Relaxed point defects in InGa2Al3As6 (P31m)

Each is one defect in a periodic cell, named by the atoms that it adds and removes. Nearby atoms may have rearranged, and its site needn't be the most stable one. Unless it was free, the lattice is the bulk crystal's, which may come from another functional.

One interstitial As atom (Al12As25Ga8In4, charge -2, atomic moments summing to 0.5 μB), relaxed in r2SCAN:
49
Lattice="-7.0164 0 6.662 3.5082 -6.0764 6.662 0 12.1528 6.662" pbc="T T T"
As 0.046 4.067 2.436
As 0.013 -0.015 2.627
Al -1.139 2.107 3.374
As 0.366 1.729 5.405
As -2.128 3.073 5.487
As -1.222 -2.234 5.749
As 2.33 -3.897 5.784
As -4.552 -0.037 5.767
As -0.976 6.145 5.805
Ga 0.061 -4.07 6.647
Ga -0.005 4.009 6.63
In -6.996 0.028 6.663
Ga 0.055 8.136 6.662
In -0.717 0.001 6.987
Ga -2.923 1.332 6.953
As 0.033 -4.061 9.098
As -3.467 -2.019 9.094
As 0.014 4.001 9.108
As 0.05 8.096 9.127
As -3.466 10.137 9.126
As -3.489 2.023 9.222
As -3.473 6.071 9.281
As 0.087 -0.026 9.434
Al -1.102 6.054 9.944
Al -1.156 -2.051 10.031
Al -4.602 -0.006 10.039
Al 2.46 -0.014 10.003
Al -1.162 2.013 10.042
Al -4.685 4.022 9.995
Al 2.347 4.003 9.953
Al -4.648 8.125 9.959
Al -1.144 10.091 9.969
As -1.164 -2.181 12.45
As 2.321 3.95 12.424
As -0.968 6.068 12.41
As -4.712 8.165 12.422
As -4.583 0.008 12.465
As -1.169 2.175 12.478
As -4.648 4.003 12.466
Ga -3.422 -1.935 13.278
In 0.003 -0.014 13.274
Ga -3.453 1.998 13.277
Ga 0.069 4.062 13.323
In -3.411 6.102 13.35
Ga -3.506 10.073 13.27
As -3.457 2.028 15.775
As -3.476 6.078 15.977
Al -1.092 6.089 16.642
Al -4.64 8.155 16.65

One interstitial Ga atom (Al12As24Ga9In4, charge +3), loosely relaxed in r2SCAN:
49
Lattice="-7.0164 0 6.662 3.5082 -6.0764 6.662 0 12.1528 6.662" pbc="T T T"
As -0.01 4.072 2.487
As 0.011 0.04 2.665
Al -1.259 2.079 3.257
Ga 1.093 1.879 5.058
As 2.241 -3.967 5.755
As -1.262 -2.196 5.767
As -4.554 -0.038 5.751
As -1.209 2.16 5.8
As -1.042 6.127 5.785
In -7.012 0.001 6.669
Ga -3.676 1.968 6.71
In -3.488 6.079 6.689
Ga 0.007 8.124 6.694
In -0.083 -0.175 6.838
Ga -0.034 4.163 6.758
As -0.043 -4.055 9.123
As -3.504 -2.054 9.121
As -3.487 2.034 9.142
As 0.001 8.124 9.138
As -3.495 10.144 9.135
As 0.004 4.069 9.181
As -3.488 6.117 9.307
As -0.007 -0.012 9.409
Al -4.597 -0.037 9.912
Al -4.662 4.08 9.893
Al -1.211 -2.081 9.996
Al 2.381 0.029 10
Al -1.167 2.074 9.996
Al 2.32 4.019 10.008
Al -1.128 6.108 9.978
Al -4.673 8.158 9.981
Al -1.184 10.108 9.974
As -1.171 2.144 12.445
As -4.744 3.909 12.436
As -1.019 6.049 12.427
As -4.76 8.228 12.43
As -1.232 -2.143 12.458
As -4.519 0.028 12.455
As 2.281 3.939 12.468
Ga -0.017 8.074 13.328
Ga -3.512 10.111 13.324
Ga -3.468 -2.209 13.38
Ga -3.37 2.04 13.418
Ga 0.029 4.053 13.354
In -3.413 6.237 13.38
As -3.495 2.039 15.841
As -3.526 6.058 15.98
Al -1.146 6.062 16.616
Al -4.709 8.121 16.619

One interstitial Al atom (Al13As24Ga8In4, charge +3), loosely relaxed in r2SCAN:
49
Lattice="-7.0164 0 6.662 3.5082 -6.0764 6.662 0 12.1528 6.662" pbc="T T T"
As -0.01 4.086 2.47
As 0.052 0.1 2.747
Al -1.31 2.141 3.256
Al 1.026 1.767 4.813
As 2.244 -3.969 5.776
As -1.251 -2.174 5.802
As -4.554 -0.046 5.773
As -1.208 2.179 5.801
As -1.035 6.129 5.802
In -6.996 0.024 6.693
Ga -3.626 1.968 6.675
In -3.493 6.091 6.677
Ga 0.009 8.13 6.708
In -0.067 -0.132 6.841
Ga -0.034 4.149 6.75
As -0.07 -4.064 9.121
As -3.49 -2.09 9.12
As -3.479 2.038 9.129
As 0.009 4.076 9.178
As 0.004 8.14 9.156
As -3.478 10.151 9.158
As -3.484 6.119 9.298
As 0.001 0.005 9.413
Al -4.511 -0.062 9.913
Al -4.659 4.088 9.881
Al -1.197 -2.068 10
Al 2.391 0.04 10.016
Al -1.165 2.092 10.012
Al 2.32 4.018 10.031
Al -1.127 6.111 9.983
Al -4.671 8.156 9.983
Al -1.171 10.124 10.023
As -4.816 3.807 12.377
As -1.031 6.046 12.433
As -4.761 8.199 12.434
As -1.228 -2.139 12.459
As -4.514 0.039 12.458
As -1.184 2.164 12.461
As 2.291 3.956 12.503
Ga -3.488 -2.158 13.34
Ga -0.023 8.07 13.325
Ga -3.515 10.085 13.322
Ga -3.396 2.042 13.41
Ga 0.035 4.063 13.372
In -3.449 6.159 13.356
As -3.494 2.047 15.837
As -3.531 6.04 15.972
Al -1.161 6.049 16.637
Al -4.708 8.098 16.639

One interstitial Al atom (Al13As24Ga8In4, charge +1), loosely relaxed in r2SCAN:
49
Lattice="-7.0164 0 6.662 3.5082 -6.0764 6.662 0 12.1528 6.662" pbc="T T T"
As -0.012 4.053 2.483
As -0.019 -0.026 2.625
Al -1.249 2.038 3.252
Al 1.14 1.955 4.633
As 2.289 -3.946 5.784
As -1.249 -2.177 5.758
As -4.552 0.004 5.784
As -1.204 2.126 5.755
As -1.038 6.102 5.767
In -0.04 -0.096 6.734
Ga -3.549 2.03 6.679
Ga -0.006 4.104 6.676
In -3.494 6.094 6.66
Ga 0.017 8.105 6.666
As -0.048 -4.052 9.116
As -3.489 -2.068 9.112
As -3.524 2.024 9.145
As -0.013 4.057 9.129
As 0.012 8.103 9.127
As -3.519 10.142 9.127
As -0.015 -0.009 9.342
As -3.49 6.116 9.288
Al -4.633 -0.069 9.909
Al -4.671 4.085 9.947
Al -1.199 -2.07 9.99
Al 2.365 0.014 9.977
Al -1.188 2.063 9.975
Al 2.305 4 9.971
Al -1.129 6.094 9.975
Al -4.691 8.148 9.973
Al -1.203 10.074 9.962
As -4.554 0.002 12.41
As -1.211 2.151 12.429
As 2.256 3.897 12.432
As -1.023 6.082 12.433
As -4.737 8.223 12.432
As -1.221 -2.129 12.455
As -4.705 4.002 12.463
Ga -3.466 -2.071 13.342
Ga -3.456 2.037 13.335
Ga 0.008 4.059 13.329
In 3.498 6.043 13.303
Ga 0.013 8.099 13.314
Ga -3.503 10.127 13.31
In -3.451 6.159 13.377
As -3.505 2.022 15.789
As -3.52 6.062 15.99
Al -1.151 6.076 16.65
Al -4.693 8.12 16.648

One interstitial Al atom (Al13As24Ga8In4, charge +2, atomic moments summing to 0.5 μB), loosely relaxed in r2SCAN:
49
Lattice="-7.0164 0 6.662 3.5082 -6.0764 6.662 0 12.1528 6.662" pbc="T T T"
In 0.003 -0.009 0.015
As -0.01 4.06 2.498
As 0.004 0.014 2.683
Al -1.273 2.066 3.263
Al 1.109 1.906 4.763
As 2.268 -3.952 5.791
As -1.248 -2.179 5.782
As -4.549 -0.018 5.789
As -1.198 2.147 5.785
As -1.038 6.115 5.794
Ga -3.596 2.003 6.698
Ga -0.018 4.129 6.727
In -3.491 6.094 6.687
Ga 0.014 8.117 6.696
In -0.053 -0.116 6.788
As -0.055 -4.059 9.132
As -3.492 -2.076 9.127
As 0.008 8.113 9.149
As -3.506 10.142 9.149
As -3.507 2.026 9.158
As -0.006 4.062 9.167
As -3.49 6.113 9.31
As -0.009 -0.007 9.38
Al -4.595 -0.071 9.919
Al -4.665 4.084 9.943
Al -1.199 -2.071 10.003
Al 2.373 0.021 10.007
Al -1.177 2.069 10.005
Al 2.312 4.007 10.009
Al -1.129 6.099 9.993
Al -4.683 8.15 9.994
Al -1.193 10.089 9.991
As -4.542 0.027 12.44
As -1.025 6.069 12.447
As -4.746 8.217 12.448
As -1.22 -2.127 12.467
As -1.198 2.155 12.455
As -4.736 3.947 12.462
As 2.272 3.925 12.474
Ga -0.002 8.088 13.334
Ga -3.502 10.111 13.328
Ga -3.469 -2.119 13.362
Ga -3.425 2.044 13.388
Ga 0.019 4.063 13.358
In -3.448 6.164 13.381
As -3.501 2.028 15.827
As -3.526 6.052 15.995
Al -1.155 6.062 16.653
Al -4.701 8.111 16.654

One interstitial In atom (Al12As24Ga8In5, charge +3), relaxed in r2SCAN:
49
Lattice="-7.0164 0 6.662 3.5082 -6.0764 6.662 0 12.1528 6.662" pbc="T T T"
As -0.007 4.049 2.515
As 0.014 0.029 2.673
Al -1.376 2.08 3.274
In 1.101 1.92 4.608
As 2.251 -3.955 5.782
As -1.246 -2.164 5.788
As -4.547 -0.018 5.778
As -1.262 2.158 5.841
As -1.023 6.114 5.806
Ga -3.641 1.997 6.711
In -3.481 6.078 6.663
Ga 0.011 8.124 6.701
In -0.062 -0.108 6.82
Ga -0.022 4.132 6.757
As -0.104 -4.07 9.099
As -3.478 -2.12 9.099
As 0.011 8.127 9.147
As -3.497 10.155 9.146
As -3.505 2.023 9.169
As -0.007 4.056 9.188
As -3.46 6.159 9.279
As -0.005 -0.013 9.407
Al -4.535 -0.144 9.922
Al -4.609 4.158 9.923
Al -1.202 -2.075 10.008
Al 2.379 0.022 10.027
Al -1.167 2.067 10.028
Al 2.309 3.992 10.019
Al -1.113 6.108 9.986
Al -4.678 8.168 9.986
Al -1.193 10.092 10.008
As -1.028 6.06 12.434
As -4.757 8.231 12.433
As -1.242 -2.136 12.47
As -4.508 -0.007 12.479
As -1.175 2.152 12.47
As -4.715 3.943 12.478
As 2.278 3.938 12.488
In -3.498 -6.07 13.307
Ga -0.018 8.083 13.305
Ga -3.506 10.114 13.305
Ga -3.477 -2.161 13.378
Ga -3.392 2.028 13.409
Ga 0.025 4.067 13.363
In -3.427 6.23 13.389
As -3.495 2.018 15.842
As -3.541 6.032 15.994
Al -1.17 6.049 16.647
Al -4.708 8.094 16.648

One interstitial In atom (Al12As24Ga8In5, charge +1), relaxed in r2SCAN:
49
Lattice="-7.0164 0 6.662 3.5082 -6.0764 6.662 0 12.1528 6.662" pbc="T T T"
As -0.015 4.052 2.512
As -0.037 -0.054 2.612
Al -1.307 2.02 3.289
In 1.153 1.979 4.573
As 2.294 -3.953 5.811
As -1.245 -2.173 5.773
As -4.56 0.005 5.812
As -1.281 2.122 5.833
As -1.034 6.097 5.791
Ga 0.017 -4.048 6.662
Ga -3.498 -2.018 6.657
Ga -3.581 2.029 6.726
Ga -0.003 4.103 6.708
In -3.491 6.097 6.665
Ga 0.017 8.101 6.685
In -0.036 -0.094 6.765
As -0.075 -4.053 9.125
As -3.475 -2.092 9.12
As 0.022 8.102 9.144
As -3.522 10.149 9.146
As -3.521 2.022 9.175
As -0.017 4.056 9.16
As -3.465 6.158 9.291
As -0.017 -0.013 9.375
Al -4.62 -0.128 9.943
Al -1.198 -2.07 10.023
Al 2.363 0.012 10.003
Al -1.187 2.06 10.002
Al 2.302 3.992 9.99
Al -4.631 4.156 9.978
Al -1.114 6.099 9.999
Al -4.692 8.164 9.998
Al -1.208 10.063 9.978
As 2.246 3.881 12.446
As -1.219 -2.133 12.485
As -4.514 -0.069 12.481
As -1.216 2.151 12.453
As -4.662 4.073 12.533
As -1.012 6.087 12.453
As -4.736 8.237 12.452
Ga 0.003 4.056 13.349
In 3.484 6.02 13.301
Ga -3.447 -2.101 13.386
Ga -3.457 2.036 13.369
In -3.421 6.209 13.426
As -3.504 2.017 15.821
As -3.52 6.06 16.03
Al -1.154 6.075 16.68
Al -4.69 8.116 16.678

One interstitial In atom (Al12As24Ga8In5, charge +2, atomic moments summing to 0.6 μB), relaxed in r2SCAN:
49
Lattice="-7.0164 0 6.662 3.5082 -6.0764 6.662 0 12.1528 6.662" pbc="T T T"
As -0.01 4.048 2.515
As -0.017 -0.018 2.64
Al -1.342 2.041 3.276
In 1.132 1.961 4.594
As 2.279 -3.95 5.796
As -1.246 -2.17 5.777
As -4.553 -0.009 5.793
As -1.266 2.136 5.834
As -1.031 6.108 5.8
Ga -3.61 2.009 6.717
Ga -0.016 4.12 6.734
In -3.49 6.091 6.665
Ga 0.016 8.113 6.692
In -0.046 -0.106 6.791
As -0.091 -4.062 9.111
As -3.478 -2.105 9.111
As 0.018 8.113 9.144
As -3.512 10.15 9.143
As -3.515 2.022 9.173
As -0.014 4.055 9.174
As -3.462 6.16 9.286
As -0.011 -0.014 9.39
Al -4.585 -0.137 9.93
Al -1.201 -2.073 10.015
Al 2.37 0.015 10.018
Al -1.179 2.062 10.015
Al 2.303 3.991 10.005
Al -4.618 4.161 9.954
Al -1.112 6.103 9.995
Al -4.686 8.166 9.993
Al -1.202 10.074 9.989
As -1.014 6.079 12.445
As -4.743 8.233 12.444
As -1.226 -2.135 12.477
As -4.516 -0.037 12.482
As -1.203 2.153 12.462
As 2.264 3.909 12.466
As -4.689 4.023 12.513
In 3.502 6.051 13.306
Ga 0.006 8.099 13.314
Ga -3.5 10.124 13.314
Ga -3.458 -2.126 13.381
Ga -3.431 2.037 13.393
Ga 0.014 4.061 13.353
In -3.421 6.214 13.406
As -3.501 2.016 15.834
As -3.531 6.044 16.011
Al -1.163 6.061 16.662
Al -4.699 8.104 16.663

In in place of one As atom (Al12As23Ga8In5, charge -2), loosely relaxed in r2SCAN:
48
Lattice="-7.0164 0 6.662 3.5082 -6.0764 6.662 0 12.1528 6.662" pbc="T T T"
As -0.031 -0.01 2.546
As 0.014 4.012 2.523
Al -1.173 2.033 3.329
As 2.305 -3.957 5.769
As -1.254 -2.142 5.756
As -4.516 0.025 5.78
As -1.201 2.12 5.768
As -1.077 6.06 5.78
Ga 0.022 -4.023 6.628
Ga -3.432 2.061 6.64
Ga 0.01 4.046 6.641
Ga -0.019 8.068 6.638
In 0.048 -0.019 6.709
As -3.513 -2.039 9.044
As 0.005 -4.033 9.111
As -3.504 2.05 9.081
As -0.013 4.039 9.132
As -0.004 8.09 9.115
As -3.511 10.134 9.141
As -3.529 6.066 9.297
As -0.063 -0.003 9.37
Al -4.659 0.004 9.847
Al -1.224 -2.059 9.988
Al 2.344 -0.015 9.965
Al -1.22 2.052 10.032
Al -4.697 4.001 10.028
Al 2.312 4.016 9.99
Al -1.151 6.071 9.973
Al -4.703 8.13 9.986
Al -1.178 10.102 9.967
As -1.218 -2.209 12.438
In -4.489 -0.01 12.36
As 2.28 3.909 12.434
As -1.027 6.096 12.44
As -4.764 8.217 12.429
As -1.229 2.201 12.491
As -4.714 4.008 12.49
In -0.057 -0.013 13.297
Ga 0.034 4.07 13.328
In -3.491 6.124 13.345
Ga -3.503 10.1 13.262
Ga -3.463 -2.046 13.373
Ga -3.526 2.05 13.379
As -3.509 2.046 15.853
As -3.509 6.081 15.985
Al -1.123 6.099 16.65
Al -4.69 8.153 16.636
In -3.512 6.055 19.92

In in place of one As atom (Al12As23Ga8In5, charge -1, atomic moments summing to 0.6 μB), relaxed in r2SCAN:
48
Lattice="-7.0164 0 6.662 3.5082 -6.0764 6.662 0 12.1528 6.662" pbc="T T T"
As -0.035 -0.009 2.545
As 0.012 4.013 2.546
Al -1.18 2.025 3.323
As -1.251 -2.172 5.745
As 2.285 -3.99 5.76
As -4.516 0.034 5.769
As -1.181 2.113 5.773
As -1.065 6.054 5.784
Ga -3.459 2.068 6.638
Ga -0.01 8.071 6.642
In -0.018 -0.083 6.744
Ga 0.028 4.05 6.652
As -3.511 -2.035 9.042
As 0.001 -4.029 9.122
As -3.496 2.056 9.072
As -0.004 4.049 9.131
As -0.001 8.092 9.113
As -3.51 10.139 9.138
As -3.522 6.075 9.305
As -0.04 -0.005 9.373
Al -4.663 0.011 9.807
Al -1.228 -2.055 9.981
Al 2.366 0.001 9.978
Al -1.206 2.068 10.012
Al -4.678 4.009 10.02
Al 2.317 4.023 9.989
Al -1.145 6.076 9.972
Al -4.695 8.139 9.988
Al -1.177 10.099 9.951
In -4.48 0.022 12.336
As -1.277 -2.14 12.442
As 2.276 3.903 12.432
As -1.034 6.087 12.438
As -4.757 8.219 12.429
As -1.208 2.2 12.472
As -4.707 3.999 12.481
In -0.033 0.012 13.319
Ga 0.034 4.076 13.331
In -3.493 6.119 13.346
Ga 0.013 8.101 13.305
Ga -3.507 10.11 13.263
Ga -3.55 -2.121 13.43
Ga -3.489 2.07 13.388
As -3.499 2.053 15.853
As -3.51 6.085 15.983
Al -1.129 6.098 16.641
Al -4.691 8.154 16.622
In -3.501 6.032 19.92

As in place of one Ga atom (Al24As49Ga15In8, charge +2), relaxed in r2SCAN:
96
Lattice="0 0 13.3241 7.0164 12.1528 0 -7.0164 12.1528 0" pbc="T T T"
Ga 0.061 8.137 0.049
Ga -3.492 10.117 0.028
Ga 3.522 10.152 0.028
In -6.964 12.109 0.048
In 0.002 12.162 0.01
Ga -3.515 14.124 0.045
Ga 3.455 14.214 0.045
Ga -0.017 16.206 0.027
In 3.449 18.219 0.047
Ga 0.002 20.262 0.02
In 3.53 6.155 0.051
As -0.003 4.05 2.489
As 0.01 8.123 2.494
As -3.508 10.128 2.488
As 3.507 10.131 2.487
As -3.502 14.162 2.491
As 3.483 14.18 2.491
As -0.003 16.204 2.487
As -0.002 20.257 2.482
As -0.002 12.157 2.643
As 3.519 6.095 2.665
As 3.487 18.233 2.663
As 0.006 24.289 2.663
Al -1.171 6.131 3.309
Al -1.194 10.114 3.337
Al 5.82 10.083 3.339
Al 2.358 12.14 3.337
Al 5.792 14.149 3.312
Al -1.176 14.204 3.338
Al -4.635 16.175 3.31
Al 2.306 16.174 3.35
Al -1.122 18.23 3.339
Al 2.308 20.296 3.339
Al 2.325 8.142 3.352
Al -4.642 12.142 3.35
As -1.235 2.141 5.771
As 2.273 3.945 5.772
As -1.036 6.081 5.767
As -4.744 8.221 5.798
As 2.279 8.223 5.805
As -1.233 10.021 5.798
As 5.782 10.016 5.799
As -4.544 12.151 5.803
As 2.469 12.156 5.796
As -1.235 14.293 5.797
As 2.269 16.099 5.805
As -1.034 18.234 5.797
Ga 0.001 4.056 6.624
In -3.505 6.086 6.665
Ga 0.006 8.11 6.66
Ga -3.5 10.128 6.674
Ga 3.515 10.14 6.674
In -7.012 12.156 6.664
In 0.004 12.159 6.679
Ga -3.507 14.183 6.66
Ga 3.507 14.186 6.659
Ga -0.003 16.208 6.674
In -3.5 18.238 6.665
Ga 0.003 20.261 6.677
As -0.004 4.05 9.106
As -0.003 8.104 9.136
As -3.508 10.128 9.14
As 3.507 10.131 9.139
As -3.512 14.183 9.137
As 3.507 14.178 9.135
As -0.003 16.203 9.14
As -0.002 20.256 9.144
As -3.51 6.079 9.311
As 3.507 6.078 9.311
As -0.003 12.156 9.317
As 7.013 12.154 9.31
Al -1.185 2.059 9.931
Al 2.306 4.026 9.927
Al -1.136 6.066 9.927
Al 2.319 8.134 9.968
Al -1.191 10.097 9.98
Al 5.823 10.095 9.982
Al -4.646 12.151 9.967
Al 2.37 12.151 9.98
Al -1.192 14.209 9.982
Al 2.317 16.172 9.968
Al -1.137 18.225 9.981
Al 2.318 20.287 9.982
As -4.736 8.217 12.45
As 2.289 8.244 12.436
As -4.533 12.132 12.435
As 2.488 12.17 12.448
As -1.265 14.306 12.45
As 2.248 16.097 12.439
As -1.043 18.229 12.449
As -1.051 6.098 12.453
As -1.229 9.99 12.451
As 5.781 10.023 12.451
As 5.771 14.263 12.456
As -4.724 16.111 12.457
As 0.001 4.056 13.313

As in place of one In atom (Al24As49Ga16In7, charge +2), relaxed in r2SCAN:
96
Lattice="0 0 13.3241 7.0164 12.1528 0 -7.0164 12.1528 0" pbc="T T T"
Ga 0.06 4.055 0.042
In -3.495 6.061 0.031
Ga 0.001 8.111 0.018
Ga -3.538 10.082 0.042
Ga 3.487 10.172 0.04
As -7.012 12.157 0.001
In -0.018 12.155 0.03
Ga 3.487 14.13 0.042
Ga -3.534 14.233 0.042
Ga 0.011 16.207 0.018
In -3.494 18.251 0.033
Ga 0.05 20.256 0.039
As 0.011 4.072 2.488
As -0.003 8.104 2.479
As -3.501 10.106 2.488
As 3.483 10.127 2.487
As 7.015 12.152 2.512
As -3.5 14.2 2.488
As 3.483 14.176 2.488
As 0 16.203 2.479
As 0.009 20.234 2.486
As 3.508 6.078 2.66
As -0.003 12.153 2.658
As 3.507 18.228 2.658
Al -1.143 6.089 3.339
Al 2.307 8.118 3.34
Al -1.178 10.094 3.34
Al 5.8 10.051 3.275
Al -4.598 12.152 3.274
Al -1.176 14.209 3.339
Al 5.802 14.249 3.274
Al 2.309 16.182 3.34
Al -1.143 18.213 3.339
Al 2.323 4.029 3.354
Al 2.359 12.149 3.352
Al 2.322 20.273 3.352
As -1.227 2.129 5.742
As 5.789 10.028 5.745
As -4.558 12.156 5.742
As 2.276 3.945 5.809
As -1.034 6.076 5.799
As -4.742 8.212 5.807
As 2.273 8.22 5.8
As -1.24 10.016 5.802
As 2.467 12.153 5.807
As -1.238 14.295 5.799
As 2.277 16.088 5.802
As -1.034 18.232 5.799
In -7.012 12.158 6.628
Ga 0.001 4.043 6.658
In -3.5 6.074 6.676
Ga 0.002 8.107 6.678
Ga -3.516 10.138 6.659
Ga 3.522 10.133 6.659
In -0.004 12.158 6.676
Ga -3.514 14.176 6.659
Ga 3.523 14.177 6.659
Ga 0.005 16.207 6.678
In -3.499 18.242 6.676
Ga -0.001 20.268 6.659
As -0.008 4.042 9.142
As -0.004 8.102 9.149
As -3.516 10.137 9.143
As 3.516 10.123 9.142
As -3.515 14.168 9.142
As 3.517 14.178 9.143
As 0 16.201 9.149
As -0.01 20.26 9.141
As 3.508 6.078 9.31
As -0.002 12.152 9.311
As 7.013 12.15 9.272
As 3.506 18.229 9.311
Al 2.319 4.022 9.963
Al -1.143 6.07 9.981
Al 2.319 8.126 9.982
Al -1.193 10.099 9.981
Al 5.838 10.115 9.955
Al 2.369 12.148 9.965
Al -4.676 12.151 9.954
Al -1.192 14.2 9.981
Al 5.841 14.181 9.955
Al 2.323 16.171 9.981
Al -1.142 18.227 9.982
Al 2.316 20.28 9.965
As 2.287 3.965 12.436
As 2.445 12.15 12.436
As 2.282 20.345 12.436
As -1.177 2.047 12.494
As -1.032 6.044 12.45
As 2.297 8.234 12.451
As -1.273 10.028 12.451
As 5.832 10.102 12.493
As -4.657 12.157 12.495
As -1.268 14.281 12.45
As 2.304 16.065 12.451
As -1.035 18.258 12.451

As in place of one Al atom (Al23As49Ga16In8, charge +2), relaxed in r2SCAN:
96
Lattice="0 0 13.3241 7.0164 12.1528 0 -7.0164 12.1528 0" pbc="T T T"
Ga 0.003 8.098 0.002
Ga 3.507 10.129 0.002
Ga 3.507 14.175 0.006
Ga 0.006 16.208 0
As -0.008 4.07 2.458
As -0.013 8.114 2.471
As -3.506 10.118 2.463
As 3.536 10.132 2.471
As -3.501 14.185 2.464
As 3.534 14.167 2.475
As -0.009 16.188 2.469
As -0.013 20.224 2.456
As -3.51 6.097 2.63
As 0.028 12.151 2.623
As -3.509 18.21 2.632
As 0.001 24.299 2.608
Al -1.146 6.088 3.332
Al 2.321 8.124 3.323
Al 2.393 12.146 3.334
Al 2.324 16.169 3.323
Al -1.147 18.202 3.332
Al -1.178 2.109 3.353
Al 2.273 4.049 3.352
Al -1.137 10.124 3.354
As -4.649 12.146 3.352
Al -1.135 14.174 3.353
Al 2.266 20.248 3.353
Al -1.178 22.181 3.354
As -1.245 2.161 5.798
As 2.26 3.967 5.796
As -1.038 6.079 5.788
As 2.272 8.214 5.781
As -1.206 10.017 5.798
As -4.561 12.154 5.833
As 2.474 12.151 5.791
As -1.204 14.29 5.795
As 2.276 16.09 5.784
As -1.038 18.222 5.789
As 2.258 20.339 5.796
As -1.246 22.142 5.801
Ga -3.474 10.061 6.636
Ga -3.472 14.25 6.634
Ga -0.005 4.066 6.69
In -3.496 6.06 6.684
In 3.521 6.098 6.683
Ga 0.015 8.09 6.68
Ga 3.492 10.125 6.677
In 0.02 12.155 6.703
In 6.938 12.153 6.667
Ga 3.494 14.181 6.676
Ga 0.018 16.218 6.68
Ga -0.006 20.24 6.69
As -0.005 4.052 9.146
As -0.001 8.102 9.142
As -3.513 10.127 9.106
As 3.505 10.123 9.139
As -3.513 14.174 9.104
As 3.505 14.178 9.138
As 0 16.199 9.142
As -0.005 20.247 9.146
As 3.506 6.074 9.312
As 7.014 12.15 9.296
As 0.002 12.15 9.325
As 3.506 18.228 9.313
Al -4.646 12.149 9.934
Al 2.317 4.017 9.97
Al -1.141 6.077 9.981
Al 2.318 8.126 9.985
Al -1.192 10.094 9.972
Al 5.822 10.086 9.975
Al 2.376 12.148 9.982
Al -1.191 14.202 9.972
Al 5.823 14.209 9.975
Al 2.319 16.17 9.985
Al -1.141 18.218 9.981
Al 2.315 20.279 9.97
As 2.276 3.943 12.445
As -1.035 6.078 12.443
As -1.233 10.011 12.449
As 5.774 10.002 12.446
As -4.547 12.154 12.408
As 2.478 12.151 12.445
As -1.23 14.292 12.446
As 5.774 14.3 12.445
As -1.036 18.222 12.443
As 2.273 20.359 12.443
As 2.27 8.217 12.45
As 2.274 16.084 12.452
In -7.011 12.154 13.244
Ga 0.005 4.056 13.31
In -3.499 6.07 13.317
Ga -3.516 10.139 13.262
In 0.011 12.154 13.307
Ga -3.512 14.17 13.264
In -3.5 18.238 13.319
Ga 0.002 20.247 13.308

Ga in place of one As atom (Al24As47Ga17In8, charge -2), relaxed in r2SCAN:
96
Lattice="0 0 13.3241 7.0164 12.1528 0 -7.0164 12.1528 0" pbc="T T T"
Ga 0.008 4.058 0.024
In -3.496 6.086 0.019
Ga 0.014 8.106 0.015
Ga 3.524 10.134 0.014
In 0.01 12.155 0.03
Ga 3.526 14.181 0.013
Ga 0.012 16.208 0.015
In -3.494 18.23 0.019
Ga 0.011 20.258 0.023
As -3.5 10.124 2.43
As -3.504 14.18 2.432
As 0.007 4.044 2.492
As 0.006 8.101 2.483
As 3.51 10.131 2.483
As 3.51 14.176 2.48
As 0.002 16.203 2.482
As 0.008 20.263 2.491
As 7.011 12.154 2.602
As -3.505 6.076 2.652
As -0.01 12.153 2.663
As -3.503 18.226 2.651
Al -1.13 6.07 3.335
Al -4.678 8.147 3.342
Al 2.328 8.128 3.331
Al -1.205 10.088 3.348
Al 5.835 10.113 3.348
Al -4.641 12.148 3.326
Al 2.365 12.153 3.339
Al 5.834 14.189 3.347
Al -4.68 16.154 3.344
Al 2.323 16.17 3.332
Al -1.129 18.233 3.335
Al -1.209 14.211 3.351
Ga -4.476 12.147 5.716
As -1.025 6.072 5.794
As -4.71 8.218 5.802
As 2.301 8.211 5.788
As -1.222 9.968 5.811
As 5.783 10.053 5.808
As 2.468 12.156 5.8
As -1.242 14.332 5.811
As 5.776 14.26 5.805
As -4.713 16.098 5.806
As 2.293 16.095 5.792
As -1.019 18.239 5.795
Ga 0.015 4.03 6.635
In -6.835 12.164 6.638
In -0.028 12.158 6.632
Ga 0.02 20.286 6.636
In -3.499 6.084 6.658
Ga 0.04 8.09 6.654
Ga 3.524 10.13 6.656
Ga -3.524 10.217 6.665
Ga -3.553 14.091 6.67
Ga 3.522 14.185 6.66
Ga 0.03 16.21 6.654
In -3.491 18.231 6.665
As 0.011 4.044 9.123
As 0.015 8.095 9.134
As 3.511 10.13 9.137
As 3.509 14.178 9.139
As 0.011 16.209 9.135
As 0.012 20.264 9.124
As -3.49 10.112 9.162
As -3.492 14.199 9.165
As -3.498 6.071 9.308
As -0.002 12.154 9.29
As 7.003 12.155 9.319
As -3.496 18.234 9.311
Al -1.18 2.044 9.98
Al -1.124 6.065 9.978
Al -4.682 8.131 9.982
Al 2.33 8.131 9.988
Al -1.184 10.091 9.983
Al -4.644 12.153 9.974
Al 2.365 12.151 9.979
Al -1.185 14.211 9.986
Al -4.686 16.172 9.988
Al 2.327 16.171 9.989
Al -1.122 18.238 9.979
Al -1.179 22.26 9.98
As -1.227 2.154 12.442
As 2.269 3.955 12.449
As -1.031 6.081 12.45
As -1.208 10.016 12.446
As -4.536 12.154 12.446
As -1.209 14.291 12.449
As -1.028 18.232 12.45
As 2.272 20.355 12.44
As -1.23 22.156 12.445
As 2.287 8.215 12.457
As 2.477 12.156 12.451
As 2.285 16.094 12.46
In 0.001 0.004 13.313
Ga -3.489 10.115 13.308
Ga -3.492 14.197 13.312
